Relaxed structures from a DFT study of the CsCl-type NiAl(110) / about 5 Å of melt-quenched TaN / CsCl-type NiAl(110) junction

They can include metastable forms and reference structures, such as a clean host or a free molecule. Learned potentials proposed many of the starting structures, and made any amorphous part.

One of the parted halves (40 Al and 40 Ni atoms), relaxed in r2SCAN with the first 32 atoms held:
80
Lattice="9.9204 0 0 3.3068 9.353 0 0 0 37" pbc="T T F"
Al 2.268 0.573 27.999
Ni 4.748 0.573 27.999
Al 7.228 0.573 27.999
Ni 9.709 0.573 27.999
Ni 3.095 2.911 27.999
Al 5.575 2.911 27.999
Ni 8.055 2.911 27.999
Al 10.535 2.911 27.999
Al 3.922 5.249 27.999
Ni 6.402 5.249 27.999
Al 8.882 5.249 27.999
Ni 11.362 5.249 27.999
Ni 4.748 7.587 27.999
Al 7.228 7.587 27.999
Ni 9.709 7.587 27.999
Al 12.189 7.587 27.999
Ni 1.442 1.742 30.024
Al 3.922 1.742 30.024
Ni 6.402 1.742 30.024
Al 8.882 1.742 30.024
Al 2.268 4.08 30.024
Ni 4.748 4.08 30.024
Al 7.228 4.08 30.024
Ni 9.709 4.08 30.024
Ni 3.095 6.418 30.024
Al 5.575 6.418 30.024
Ni 8.055 6.418 30.024
Al 10.535 6.418 30.024
Al 3.922 8.757 30.024
Ni 6.402 8.757 30.024
Al 8.882 8.757 30.024
Ni 11.362 8.757 30.024
Al 3.924 1.744 21.854
Al 8.884 1.744 21.855
Al 2.271 4.082 21.855
Al 7.23 4.082 21.855
Al 5.578 6.42 21.856
Al 10.538 6.421 21.855
Al 3.924 8.758 21.855
Al 8.885 8.758 21.855
Ni 1.444 1.744 22.033
Ni 6.404 1.744 22.033
Ni 4.75 4.082 22.033
Ni 9.711 4.082 22.033
Ni 3.098 6.42 22.033
Ni 8.058 6.42 22.033
Ni 6.405 8.759 22.033
Ni 11.365 8.759 22.033
Al 2.27 0.574 23.945
Al 7.23 0.574 23.945
Al 5.577 2.912 23.945
Al 10.537 2.912 23.945
Al 3.924 5.25 23.945
Al 8.884 5.251 23.945
Al 7.23 7.589 23.945
Al 12.191 7.589 23.945
Ni 4.75 0.575 23.976
Ni 9.71 0.575 23.976
Ni 3.097 2.911 23.976
Ni 8.057 2.912 23.976
Ni 6.404 5.25 23.976
Ni 11.364 5.25 23.976
Ni 4.75 7.589 23.977
Ni 9.71 7.589 23.976
Ni 1.442 1.742 25.971
Al 3.922 1.742 25.982
Ni 6.402 1.742 25.972
Al 8.883 1.742 25.982
Al 2.269 4.081 25.982
Ni 4.749 4.081 25.972
Al 7.23 4.08 25.982
Ni 9.71 4.081 25.971
Ni 3.096 6.419 25.972
Al 5.576 6.419 25.982
Ni 8.056 6.419 25.972
Al 10.536 6.419 25.982
Al 3.922 8.757 25.982
Ni 6.403 8.757 25.972
Al 8.883 8.757 25.982
Ni 11.363 8.757 25.971

One of the parted halves (40 Al, 19 N, 40 Ni and 19 Ta atoms), relaxed in r2SCAN with the first 32 atoms held:
118
Lattice="9.9204 0 0 3.3068 9.353 0 0 0 37" pbc="T T F"
Ni 1.653 1.169 6.5
Al 4.133 1.169 6.5
Ni 6.614 1.169 6.5
Al 9.094 1.169 6.5
Al 2.48 3.507 6.5
Ni 4.96 3.507 6.5
Al 7.44 3.507 6.5
Ni 9.92 3.507 6.5
Ni 3.307 5.846 6.5
Al 5.787 5.846 6.5
Ni 8.267 5.846 6.5
Al 10.747 5.846 6.5
Al 4.133 8.184 6.5
Ni 6.614 8.184 6.5
Al 9.094 8.184 6.5
Ni 11.574 8.184 6.5
Ni 0 0 8.525
Al 2.48 0 8.525
Ni 4.96 0 8.525
Al 7.44 0 8.525
Al 0.827 2.338 8.525
Ni 3.307 2.338 8.525
Al 5.787 2.338 8.525
Ni 8.267 2.338 8.525
Ni 1.653 4.676 8.525
Al 4.133 4.676 8.525
Ni 6.614 4.676 8.525
Al 9.094 4.676 8.525
Al 2.48 7.015 8.525
Ni 4.96 7.015 8.525
Al 7.44 7.015 8.525
Ni 9.92 7.015 8.525
Al 4.155 1.127 10.55
Ni 1.689 1.187 10.546
Ni 6.633 1.157 10.533
Al 9.104 1.198 10.543
Al 2.449 3.536 10.53
Ni 9.895 3.56 10.544
Ni 8.237 5.824 10.543
Ni 3.285 5.873 10.539
Ni 6.642 8.137 10.546
Al 4.169 8.171 10.537
Ni 11.622 8.209 10.534
Ni 4.928 3.476 10.55
Al 7.41 3.51 10.561
Al 5.769 5.823 10.566
Al 10.724 5.88 10.558
Al 9.114 8.158 10.557
Ni 0.076 0.004 12.489
Ni 3.268 2.342 12.497
Al 10.708 2.414 12.531
Al 4.067 4.675 12.515
Al 5.839 9.286 12.541
Al 10.793 9.298 12.55
Al 5.761 2.268 12.563
Ni 8.187 2.363 12.58
Ni 6.542 4.638 12.65
Al 9.035 4.669 12.629
Ni 11.501 4.757 12.574
Al 7.41 6.947 12.593
Ni 4.942 6.966 12.635
Al 12.353 7.086 12.606
Ni 8.341 9.233 12.622
Ni 9.866 6.979 12.661
Ni 1.695 1.174 14.374
Al 9.205 1.201 14.391
Ni 4.83 3.492 14.412
Ni 3.222 5.836 14.432
Ni 6.689 1.003 14.527
Al 4.112 1.168 14.485
Al 2.402 3.475 14.592
Ni 6.607 8.048 14.634
Al 4.158 8.196 14.629
Al 7.245 3.391 14.743
Ni 9.736 3.56 14.741
Ni 8.154 5.782 14.68
Al 10.705 5.811 14.74
Al 9.023 8.099 14.737
Al 5.638 5.737 14.822
Ni 11.697 8.254 15.054
N 10.105 9.081 16.114
Ta 2.695 0.243 16.694
N 7.093 3.152 16.74
Ta 5.529 1.776 16.785
Ta 3.401 4.745 16.793
N 5.224 5.686 16.828
Ta 1.081 2.657 16.934
Ta 8.367 0.926 16.969
Ta 8.604 4.331 17.006
Ta 6.742 6.927 17.151
N 0.585 0.703 17.263
Ta 10.426 7.507 17.39
N 12.127 6.373 17.478
Ta 3.5 8.026 17.454
N 8.713 6.355 17.619
N 4.49 0.208 17.676
N 4.434 3.157 17.701
N 5.459 8.281 18.25
N 2.029 4.013 18.258
N 6.976 1.159 18.447
Ta 5.948 4.403 18.56
N 8.084 4.166 19.234
Ta 1.237 0.719 19.306
Ta 3.415 2.87 19.439
Ta 10.19 3.531 19.402
Ta 2.369 5.847 19.433
Ta 5.045 0.366 19.511
N 9.639 8.032 19.522
Ta 11.463 8.958 19.537
N 4.32 5.15 19.622
Ta 8.583 6.264 19.571
Ta 5.339 6.956 19.731
N 3.28 7.838 19.821
Ta 7.369 2.331 19.934
N 3.149 0.945 20.03
N 9.442 1.651 20.014
N 5.426 2.514 20.138
N 10.448 5.459 20.147

One of the parted halves (40 Al and 40 Ni atoms), relaxed in r2SCAN with the first 32 atoms held:
80
Lattice="9.9204 0 0 3.3068 9.353 0 0 0 37" pbc="T T F"
Ni 1.907 1.655 28.098
Al 4.387 1.655 28.098
Ni 6.867 1.655 28.098
Al 9.347 1.655 28.098
Al 2.734 3.993 28.098
Ni 5.214 3.993 28.098
Al 7.694 3.993 28.098
Ni 10.174 3.993 28.098
Ni 3.56 6.332 28.098
Al 6.041 6.332 28.098
Ni 8.521 6.332 28.098
Al 11.001 6.332 28.098
Al 4.387 8.67 28.098
Ni 6.867 8.67 28.098
Al 9.347 8.67 28.098
Ni 11.827 8.67 28.098
Ni 0.254 0.486 30.123
Al 2.734 0.486 30.123
Ni 5.214 0.486 30.123
Al 7.694 0.486 30.123
Al 1.08 2.824 30.123
Ni 3.56 2.824 30.123
Al 6.041 2.824 30.123
Ni 8.521 2.824 30.123
Ni 1.907 5.163 30.123
Al 4.387 5.163 30.123
Ni 6.867 5.163 30.123
Al 9.347 5.163 30.123
Al 2.734 7.501 30.123
Ni 5.214 7.501 30.123
Al 7.694 7.501 30.123
Ni 10.174 7.501 30.123
Al 2.733 0.487 21.955
Al 7.694 0.486 21.955
Al 1.081 2.824 21.955
Al 6.041 2.825 21.955
Al 4.388 5.163 21.955
Al 9.348 5.162 21.953
Al 2.734 7.501 21.954
Al 7.694 7.502 21.955
Ni 0.253 0.486 22.133
Ni 5.213 0.487 22.133
Ni 3.561 2.825 22.133
Ni 8.521 2.823 22.132
Ni 1.908 5.162 22.132
Ni 6.867 5.164 22.132
Ni 5.214 7.501 22.132
Ni 10.174 7.501 22.132
Al 4.387 1.656 24.045
Al 9.347 1.655 24.045
Al 2.734 3.993 24.045
Al 7.694 3.994 24.044
Al 6.041 6.332 24.045
Al 11.001 6.331 24.044
Al 4.387 8.67 24.044
Al 9.348 8.67 24.045
Ni 1.907 1.655 24.076
Ni 6.867 1.655 24.076
Ni 5.214 3.994 24.076
Ni 10.174 3.994 24.075
Ni 3.561 6.332 24.076
Ni 8.521 6.332 24.075
Ni 6.867 8.67 24.076
Ni 11.828 8.669 24.076
Ni 0.254 0.486 26.071
Al 2.734 0.486 26.082
Ni 5.214 0.486 26.071
Al 7.694 0.486 26.081
Al 1.08 2.825 26.081
Ni 3.56 2.824 26.072
Al 6.04 2.824 26.081
Ni 8.521 2.825 26.071
Ni 1.907 5.162 26.071
Al 4.387 5.163 26.082
Ni 6.867 5.162 26.071
Al 9.347 5.163 26.081
Al 2.734 7.501 26.082
Ni 5.214 7.501 26.071
Al 7.694 7.501 26.081
Ni 10.174 7.501 26.071
